Relaxed structures from a DFT study of a vacancy of In in InP (F-43m)

They can include metastable forms, forms that only their symmetry keeps from distorting, and reference structures, such as a clean host or a free molecule. Many lattices were held, and may come from another functional. Learned potentials proposed many of the starting structures, and made any amorphous part.

A supercell with the defect (107 In and 108 P atoms, charge -3), relaxed in r2SCAN:
215
Lattice="0 0 17.7201 0 17.7203 0 -17.7203 0 0" pbc="T T T"
In -11.859 0.001 -0.001
In -5.861 -0.001 0.001
In -8.859 2.946 0.001
In -11.826 5.894 0.004
In 0.001 5.862 0.001
In -14.774 8.861 0
In -8.859 8.859 -0.001
In -2.946 8.859 0.001
In -5.894 11.826 0.004
In -0.001 11.859 -0.001
In -8.861 14.773 0
In -14.867 2.854 0.094
In -2.854 14.866 0.095
P -16.448 1.28 1.272
P -1.28 16.448 1.273
P -10.345 1.473 1.472
P -4.387 1.471 1.473
P -13.306 4.414 1.462
P -7.376 4.422 1.48
P -1.472 4.388 1.473
P -16.247 7.376 1.473
P -10.339 7.382 1.478
P -4.422 7.376 1.48
P -13.299 10.346 1.479
P -7.382 10.338 1.477
P -1.473 10.345 1.472
P -16.25 13.337 1.469
P -10.346 13.299 1.479
P -4.414 13.306 1.463
P -7.376 16.247 1.473
P -13.336 16.251 1.469
In -14.871 0.098 2.849
In -0.098 14.87 2.85
In -8.861 0 2.947
In -17.626 2.854 2.853
In -11.832 2.95 2.949
In -5.871 2.928 2.929
In -14.771 5.889 2.95
In -2.928 5.871 2.929
In -11.823 8.866 2.949
In 0 8.861 2.947
In -8.866 11.823 2.949
In -2.95 11.832 2.95
In -14.795 11.852 2.925
In -11.852 14.795 2.926
In -5.889 14.771 2.95
In -2.854 17.626 2.854
In -8.856 5.898 2.95
In -5.899 8.856 2.95
P -13.31 1.463 4.41
P -7.377 1.479 4.423
P -1.472 1.473 4.387
P -16.258 4.414 4.414
P -10.339 4.428 4.428
P -4.425 4.425 4.426
P -13.293 7.382 4.428
P -7.381 7.38 4.43
P -1.479 7.377 4.423
P -16.242 10.346 4.422
P -10.34 10.34 4.429
P -4.428 10.339 4.428
P -13.298 13.298 4.423
P -7.382 13.293 4.428
P -1.463 13.309 4.411
P -10.346 16.242 4.422
P -16.251 16.251 4.384
P -4.415 16.258 4.414
In -11.829 0.006 5.891
In -0.001 0.001 5.861
In -14.771 2.95 5.888
In -2.928 2.928 5.872
In -8.856 2.95 5.899
In -17.716 5.894 5.894
In -11.815 5.906 5.905
In -5.897 5.897 5.899
In -14.772 8.866 5.897
In -8.86 8.86 5.901
In -2.951 8.856 5.899
In -11.825 11.825 5.895
In -5.906 11.815 5.905
In -0.006 11.828 5.892
In -14.795 14.795 5.868
In -8.866 14.771 5.897
In -2.95 14.771 5.888
In -5.894 17.716 5.894
P -16.248 1.473 7.375
P -10.339 1.477 7.381
P -4.422 1.478 7.377
P -13.292 4.428 7.381
P -7.38 4.428 7.383
P -1.478 4.422 7.377
P -16.243 7.382 7.382
P -10.336 7.384 7.384
P -4.428 7.38 7.383
P -13.292 10.34 7.38
P -7.384 10.336 7.384
P -1.477 10.339 7.381
P -16.242 13.299 7.374
P -10.34 13.291 7.38
P -4.428 13.292 7.381
P -13.299 16.242 7.374
P -7.382 16.243 7.382
P -1.473 16.248 7.375
In -14.774 0 8.859
In -8.859 0.001 8.86
In -2.946 0 8.861
In -5.897 2.948 8.858
In 0 2.946 8.861
In -11.821 2.95 8.865
In -14.77 5.898 8.864
In -8.86 5.901 8.86
In -2.949 5.897 8.857
In -11.819 8.86 8.86
In -5.901 8.86 8.86
In -0.001 8.859 8.861
In -14.772 11.823 8.854
In -8.86 11.82 8.86
In -2.951 11.821 8.864
In -11.823 14.772 8.854
In -5.899 14.77 8.864
In 0 14.773 8.859
P -13.298 1.479 10.343
P -7.379 1.475 10.341
P -1.472 1.472 10.346
P -16.241 4.422 10.344
P -10.338 4.428 10.34
P -4.426 4.426 10.341
P -13.29 7.38 10.339
P -7.384 7.384 10.336
P -1.475 7.379 10.341
P -16.243 10.338 10.338
P -10.336 10.336 10.336
P -4.428 10.338 10.34
P -13.292 13.292 10.338
P -7.38 13.29 10.34
P -1.479 13.297 10.343
P -16.247 16.247 10.344
P -10.338 16.243 10.338
P -4.422 16.24 10.344
In -5.89 0.002 11.83
In -14.791 2.928 11.849
In -8.863 2.949 11.823
In -2.948 2.948 11.834
In -11.821 5.897 11.823
In -5.905 5.906 11.815
In -0.003 5.89 11.83
In -14.77 8.856 11.821
In -8.86 8.86 11.819
In -2.949 8.863 11.823
In -17.717 11.826 11.826
In -11.815 11.815 11.814
In -5.897 11.821 11.823
In -14.77 14.77 11.83
In -8.856 14.77 11.822
In -2.928 14.791 11.849
In -11.826 17.717 11.825
In 0.001 -0.001 11.859
P -16.247 1.471 13.333
P -10.343 1.478 13.298
P -4.409 1.459 13.311
P -13.294 4.425 13.295
P -7.379 4.426 13.294
P -1.459 4.409 13.311
P -16.241 7.376 13.298
P -10.338 7.38 13.292
P -4.426 7.379 13.294
P -13.292 10.339 13.292
P -7.38 10.338 13.292
P -1.478 10.344 13.298
P -16.257 13.306 13.305
P -10.339 13.292 13.292
P -4.425 13.295 13.295
P -7.376 16.24 13.298
P -1.471 16.247 13.333
P -13.305 16.257 13.305
In -8.859 0 14.774
In -11.848 2.928 14.792
In -5.886 2.948 14.772
In -14.791 5.872 14.792
In -8.863 5.897 14.772
In -2.948 5.886 14.772
In -11.821 8.856 14.77
In -5.897 8.863 14.772
In 0 8.859 14.774
In -14.771 11.832 14.77
In -8.856 11.821 14.77
In -2.928 11.848 14.792
In -11.831 14.771 14.77
In -5.871 14.791 14.792
In -2.848 0.092 14.872
In -0.092 2.848 14.872
In -17.625 14.866 14.865
In -14.865 17.625 14.865
P -13.333 1.472 16.247
P -7.374 1.472 16.249
P -16.248 4.388 16.248
P -10.343 4.422 16.242
P -13.297 7.377 16.242
P -7.379 7.379 16.245
P -1.472 7.374 16.248
P -16.248 10.345 16.247
P -10.338 10.339 16.243
P -4.422 10.344 16.242
P -7.377 13.297 16.241
P -1.472 13.334 16.247
P -10.345 16.248 16.247
P -4.387 16.247 16.249
P -4.409 4.409 16.261
P -13.308 13.308 16.257
P -16.446 16.447 16.439
P -1.267 1.267 16.453
In -2.848 2.848 17.628
In -14.87 14.87 17.622
In -5.89 5.89 17.718
In -11.827 11.827 17.715
